Relaxed surfaces of CuZn23O24 (C2/m)

Miller indices refer to the conventional cell with roughly a = 12.1 Å, b = 8.5 Å, c = 9.0 Å, beta = 89.0°. A slab's termination, or an adsorbate's site, needn't be the most stable one. Unless it was free, the lattice is the bulk crystal's, which may come from another functional.

A (010) slab (3 Cu, 72 O and 69 Zn atoms, net moment 3 μB), relaxed in r2SCAN with the first 48 atoms held:
144
Lattice="9.0743 0 0 0.1846 12.1003 0 0 0 24.833" pbc="T T F"
O 0.092 6.05 11.318
O 3.024 0.032 11.387
Zn 1.538 1.531 11.41
Zn 4.561 1.509 11.4
Zn 7.587 1.497 11.394
O 0.046 3.025 11.391
O 6.093 2.984 11.425
O 3.074 3.067 11.357
Zn 4.606 4.541 11.381
Zn 7.629 4.519 11.372
Zn 1.58 4.553 11.388
O 6.143 6.018 11.395
O 3.116 6.083 11.395
Zn 7.679 7.547 11.388
Zn 1.63 7.581 11.372
Zn 4.653 7.559 11.381
O 6.185 9.034 11.357
O 0.138 9.075 11.391
O 3.166 9.117 11.425
Zn 1.672 10.603 11.394
Zn 4.698 10.591 11.4
Zn 7.721 10.569 11.41
O 6.235 12.068 11.387
O 0 0 11.464
Cu 0 0 13.515
Zn 3.014 0.033 13.515
O 7.651 1.436 13.515
O 4.603 1.504 13.515
O 1.652 1.643 13.515
Zn 0.065 3.017 13.515
Zn 6.104 3.013 13.515
Zn 3.101 3.063 13.515
O 4.587 4.537 13.515
O 7.64 4.507 13.515
O 1.558 4.605 13.515
Zn 6.147 6.026 13.515
Zn 0.092 6.05 13.515
Zn 3.112 6.075 13.515
O 7.701 7.495 13.515
O 1.619 7.593 13.515
O 4.672 7.563 13.515
Zn 6.158 9.037 13.515
Zn 3.155 9.087 13.515
Zn 9.193 9.083 13.515
O 7.606 10.457 13.515
O 4.656 10.597 13.515
O 1.607 10.664 13.515
Zn 6.245 12.068 13.515
O 3.083 9.521 7.031
O 2.92 0.429 7.072
Zn 4.693 1.183 7.106
Zn 1.63 1.895 7.124
O 6.013 2.605 7.052
O 9.043 2.996 7.119
O 2.955 3.443 7.096
Zn 4.739 4.211 7.131
Zn 1.699 4.934 7.146
O 6.073 5.636 7.065
O 3.024 6.471 7.062
Zn 4.81 7.235 7.127
Zn 1.782 7.973 7.138
O 6.146 8.671 7.088
O 9.175 9.049 7.114
Zn 4.856 10.268 7.106
Zn 1.794 10.979 7.106
O 6.182 11.696 7.073
O 9.205 12.08 7.096
Zn 7.691 1.508 7.156
Zn 7.733 4.526 7.191
O 9.098 6.013 7.207
Zn 7.821 7.573 7.179
Zn 7.86 10.589 7.166
Zn 3.032 0.083 9.248
Zn 3.075 3.093 9.248
Zn 3.118 6.148 9.248
Zn 0.038 0.067 9.253
O 7.56 1.348 9.268
O 4.56 1.48 9.271
O 1.527 1.66 9.279
Zn 6.073 2.882 9.257
Zn 0.062 3.096 9.26
O 7.493 4.313 9.261
O 4.555 4.525 9.265
O 1.526 4.716 9.274
Zn 6.149 5.927 9.257
Cu 0.099 6.085 9.268
O 7.695 7.397 9.265
O 4.694 7.516 9.264
O 1.746 7.798 9.27
Zn 6.21 8.966 9.256
Zn 0.198 9.127 9.263
Zn 3.206 9.179 9.253
O 7.701 10.444 9.262
O 4.687 10.561 9.265
O 1.665 10.761 9.277
Zn 6.247 11.98 9.259
O 0.048 0.009 15.565
O 3.073 0.022 15.64
Zn 1.595 1.539 15.62
Zn 4.616 1.519 15.638
Zn 7.641 1.511 15.641
O 6.091 3.006 15.624
O 9.109 3.017 15.638
Zn 7.612 4.538 15.642
O 0.105 6.035 15.632
O 6.17 6.028 15.64
O 3.158 6.075 15.637
Zn 7.703 7.561 15.644
O 3.088 9.089 15.624
O 9.149 9.075 15.632
Zn 1.622 10.594 15.642
Zn 4.645 10.587 15.642
Zn 7.664 10.566 15.624
O 6.281 12.083 15.639
O 3.069 3.051 15.657
Zn 1.559 4.561 15.651
Zn 4.581 4.552 15.658
Zn 1.63 7.559 15.678
Zn 4.673 7.56 15.658
O 6.114 9.043 15.66
Zn 6.386 0.146 17.777
Zn 0.341 0.166 17.781
Zn 3.357 0.164 17.778
O 1.899 1.449 17.837
O 4.936 1.433 17.836
O 7.963 1.431 17.816
Zn 2.821 3.172 17.775
Zn 5.835 3.167 17.78
Zn 8.878 3.174 17.762
O 7.305 4.443 17.835
O 1.271 4.474 17.806
O 4.28 4.457 17.844
Cu 0.339 6.147 17.805
Zn 3.399 6.196 17.799
Zn 6.454 6.194 17.784
O 1.942 7.476 17.836
O 8.058 7.466 17.814
Zn 2.841 9.213 17.788
Zn 5.863 9.217 17.792
Zn 8.907 9.215 17.781
O 1.287 10.502 17.819
O 4.302 10.484 17.839
O 7.339 10.474 17.845
O 4.996 7.466 17.857

A (201) slab (3 Cu, 72 O and 69 Zn atoms, net moment 3 μB), relaxed in r2SCAN:
144
Lattice="8.4961 0 0 -4.2481 10.8296 0 0 0 29.3485" pbc="T T F"
O -2.109 5.408 6.883
O 0.164 7.73 6.996
Zn 4.566 5.516 7.134
Zn -1.637 7.205 7.357
O 3.787 7.191 7.409
Zn 1.926 7.423 7.471
O -2.24 9.091 7.899
Zn 4.254 9.155 7.943
Zn 0.055 9.418 7.861
O 2.23 9.42 8.013
O 4.172 0.46 8.344
O 0.076 0.443 8.422
Zn 2.113 0.381 8.411
Zn 6.44 0.504 8.42
Zn 6.659 4.517 8.605
O 6.381 2.49 8.738
O 2.116 2.443 8.812
Zn 4.231 2.486 8.811
O 4.057 4.543 8.775
Zn 0.068 2.429 8.862
O 0.061 4.524 9.23
Zn 2.09 4.483 9.23
O -2.017 6.543 9.539
O 1.967 6.588 9.528
Cu -0.007 6.577 9.561
Zn 4.177 6.603 9.561
Zn -2.116 8.643 9.958
O 0.001 8.607 9.982
O 4.233 8.611 10.018
Zn 2.104 8.743 10.021
Zn 4.256 10.774 10.436
O 6.312 0.005 10.488
O -2.069 10.738 10.466
Zn -0.004 10.791 10.472
Zn 2.126 2.028 10.905
O -0.005 2.067 10.909
O 4.249 2.09 10.872
Zn 6.371 2.097 10.882
Zn -0.049 4.132 11.309
O 2.173 4.124 11.307
Zn 4.271 4.102 11.388
O 6.33 4.093 11.392
Zn -2.116 6.15 11.624
O 4.228 6.155 11.591
Zn 2.09 6.186 11.71
O 0 6.148 11.856
O -2.132 8.23 12.104
Zn -0.017 8.241 12.107
O 2.12 8.258 12.107
Zn 4.252 8.268 12.112
O 4.246 10.368 12.407
Zn -2.146 10.321 12.55
O -0.006 10.324 12.568
Zn 2.14 10.352 12.561
Zn -0.007 1.568 12.985
O 2.13 1.576 12.977
Zn 4.248 1.572 13.006
O 6.359 1.578 13.018
O 0.011 3.642 13.415
Zn 2.104 3.667 13.414
Zn 6.379 3.67 13.43
O 4.225 3.651 13.47
O -2.186 5.772 13.838
Zn -0.021 5.752 13.842
O 2.176 5.77 13.832
Zn 4.249 5.76 13.842
Zn -2.132 7.828 14.228
Zn 2.12 7.839 14.237
O 4.247 7.903 14.23
O -0.01 7.888 14.257
O -2.222 9.91 14.674
Zn -0.009 9.91 14.674
O 2.214 9.91 14.674
Cu 4.246 9.91 14.674
O -0.001 1.089 15.119
O 4.238 1.103 15.091
Zn 2.116 1.163 15.12
Zn 6.368 1.153 15.111
Zn 0.001 3.231 15.506
O 2.062 3.219 15.51
Zn 4.227 3.24 15.506
O 6.424 3.221 15.516
O -0.024 5.34 15.878
Zn 2.131 5.321 15.919
O 4.26 5.349 15.934
Zn 6.352 5.324 15.935
Zn 0 7.419 16.343
O 2.111 7.413 16.331
O -2.118 7.415 16.371
Zn 4.241 7.424 16.363
Zn -2.146 9.5 16.799
O -0.006 9.497 16.78
Zn 2.14 9.469 16.788
O 4.246 9.453 16.941
Zn 0.004 0.723 17.236
Zn 4.231 0.75 17.241
O 6.368 0.733 17.241
O 2.116 0.761 17.245
O 4.248 2.843 17.493
Zn 6.338 2.805 17.639
Zn 2.132 2.841 17.724
O -0.02 2.836 17.757
Zn 0.023 4.89 17.961
O 2.081 4.898 17.957
Zn 4.199 4.86 18.039
O 6.421 4.867 18.041
O 4.243 6.924 18.44
Zn -2.122 6.963 18.444
O 0.001 6.901 18.476
Zn 2.122 6.895 18.466
Zn -0.004 9.03 18.876
O 2.064 8.986 18.86
Zn 4.256 9.047 18.912
O -2.069 9.082 18.883
Zn 6.353 0.249 19.327
O -0.015 0.38 19.331
Zn 2.132 0.348 19.39
O 4.249 0.384 19.367
Zn -0.071 2.388 19.787
O 2.231 2.448 19.809
Cu 4.241 2.414 19.787
O 6.215 2.403 19.82
O 4.309 4.467 20.119
Zn 6.338 4.509 20.119
O -2.132 6.549 20.537
Zn -0.017 6.505 20.537
Zn 4.316 6.562 20.487
O -0.191 4.448 20.573
O 2.133 6.501 20.61
Zn 2.411 4.474 20.744
Zn 2.192 8.487 20.929
O 4.324 8.548 20.927
Zn -2.135 8.61 20.937
O -0.076 8.532 21.004
O 2.23 10.401 21.336
O -2.24 10.73 21.449
Zn 4.254 10.666 21.406
Zn 0.055 10.402 21.487
Zn 6.174 1.568 21.877
O -0.461 1.8 21.94
Zn 2.611 1.786 21.992
Zn 0.318 3.475 22.215
O 4.412 1.261 22.353
O 2.139 3.583 22.465

A (20-1) slab (3 Cu, 72 O and 69 Zn atoms, net moment 3 μB), relaxed in r2SCAN:
144
Lattice="8.4961 0 0 4.2481 10.9832 0 0 0 29.1709" pbc="T T F"
O 6.337 8.776 6.812
Zn 4.537 8.792 7.257
O 3.914 6.998 7.518
Zn 6.661 6.987 7.502
O 8.62 6.792 7.642
Zn 10.518 6.81 7.647
O 6.287 5.02 7.882
O 2.196 4.81 8.001
Zn 8.532 4.855 8.046
Zn 4.256 4.951 7.979
Zn 6.875 9.994 8.15
O 4.273 2.909 8.348
O 8.482 2.915 8.314
Zn 2.145 2.847 8.369
Zn 6.398 2.982 8.382
O 2.041 0.844 8.595
Zn 8.463 0.85 8.717
O 3.931 9.814 8.716
Zn 4.408 1.002 8.799
O 6.427 1.005 8.765
O 8.588 10.016 9.022
Zn 10.532 9.764 9.152
O 6.417 7.433 9.531
Cu 8.478 7.537 9.538
Zn 4.232 7.459 9.572
O 10.492 7.632 9.562
Zn 6.393 5.433 10.035
O 8.521 5.242 10.117
Zn 2.099 5.333 10.079
O 4.201 5.43 10.063
O 2.152 3.232 10.498
Zn 8.497 3.249 10.485
Zn 4.243 3.328 10.481
O 6.333 3.367 10.494
Zn 2.127 1.133 10.786
O 8.509 1.198 10.84
O 4.236 1.249 10.893
Zn 6.38 1.227 10.863
Zn 4.268 10.109 11.227
Zn 8.418 10.106 11.157
O 10.645 10.125 11.199
O 6.327 10.134 11.28
O 8.462 8.02 11.493
O 4.238 8.052 11.487
Zn 6.359 8.052 11.543
Zn 10.597 8.009 11.621
Zn 4.247 5.877 12.119
O 6.353 5.882 12.092
Zn 8.476 5.868 12.073
O 10.617 5.88 12.077
Zn 2.117 3.697 12.547
Zn 6.364 3.751 12.544
O 8.494 3.702 12.602
O 4.233 3.753 12.614
O 6.374 1.621 12.948
O 2.108 1.61 12.995
Zn 4.231 1.608 12.968
Zn 8.499 1.605 12.972
Zn 6.371 10.503 13.334
O 8.498 10.476 13.295
Zn 10.592 10.502 13.322
O 4.216 10.489 13.352
O 6.384 8.422 13.699
Zn 8.471 8.41 13.711
O 10.575 8.42 13.68
Zn 4.245 8.458 13.737
Zn 6.345 6.326 14.134
O 8.481 6.303 14.099
Zn 10.627 6.309 14.131
O 4.24 6.473 14.096
O 2.196 4.164 14.585
Cu 4.238 4.164 14.585
O 6.281 4.164 14.585
Zn 8.486 4.164 14.585
Zn 2.131 2.019 15.04
Zn 6.345 2.001 15.036
O 4.24 1.854 15.075
O 8.481 2.024 15.072
Zn 8.493 10.852 15.434
Zn 4.223 10.9 15.46
O 6.327 10.89 15.491
O 10.632 10.889 15.472
Zn 6.344 8.809 15.849
O 8.464 8.821 15.819
Zn 10.619 8.807 15.837
O 4.25 8.834 15.876
Zn 4.231 6.719 16.203
O 6.374 6.706 16.223
Zn 8.499 6.722 16.199
O 10.604 6.717 16.176
Zn 2.117 4.63 16.624
O 4.233 4.574 16.557
Zn 6.364 4.576 16.627
O 8.494 4.626 16.569
O 2.121 2.447 17.093
O 6.353 2.445 17.079
Zn 4.247 2.45 17.052
Zn 8.476 2.459 17.098
Zn 2.101 0.318 17.55
Zn 6.359 0.275 17.628
O 4.238 0.275 17.684
O 8.462 0.308 17.678
Zn 8.516 9.201 17.944
O 10.575 9.176 17.891
Zn 4.17 9.205 18.014
O 6.397 9.185 17.971
O 4.236 7.078 18.278
Zn 6.38 7.101 18.308
O 8.509 7.129 18.331
Zn 10.623 7.194 18.385
Zn 4.243 4.999 18.69
O 6.333 4.961 18.677
O 2.152 5.096 18.673
Zn 8.497 5.078 18.686
O 4.201 2.897 19.108
Zn 6.393 2.894 19.136
Zn 2.099 2.994 19.092
O 8.521 3.085 19.054
O 1.996 0.695 19.609
Cu 8.478 0.79 19.633
Zn 4.232 0.868 19.599
O 6.417 0.894 19.64
Zn 6.284 9.547 20.019
O 4.34 9.294 20.149
Zn 4.408 7.325 20.372
O 6.427 7.322 20.406
Zn 8.463 7.477 20.454
O 8.179 9.496 20.455
O 10.537 7.483 20.576
Zn 6.398 5.345 20.789
O 4.273 5.419 20.823
Zn 2.145 5.48 20.802
O 8.482 5.412 20.857
Zn 11.123 9.317 21.021
Zn 8.532 3.472 21.125
Zn 4.256 3.376 21.192
O 2.196 3.517 21.17
O 6.287 3.308 21.289
Zn 2.021 1.517 21.524
O 8.62 1.536 21.529
O 3.914 1.329 21.653
Zn 6.661 1.34 21.669
Zn 8.785 10.518 21.914
O 10.585 10.534 22.359
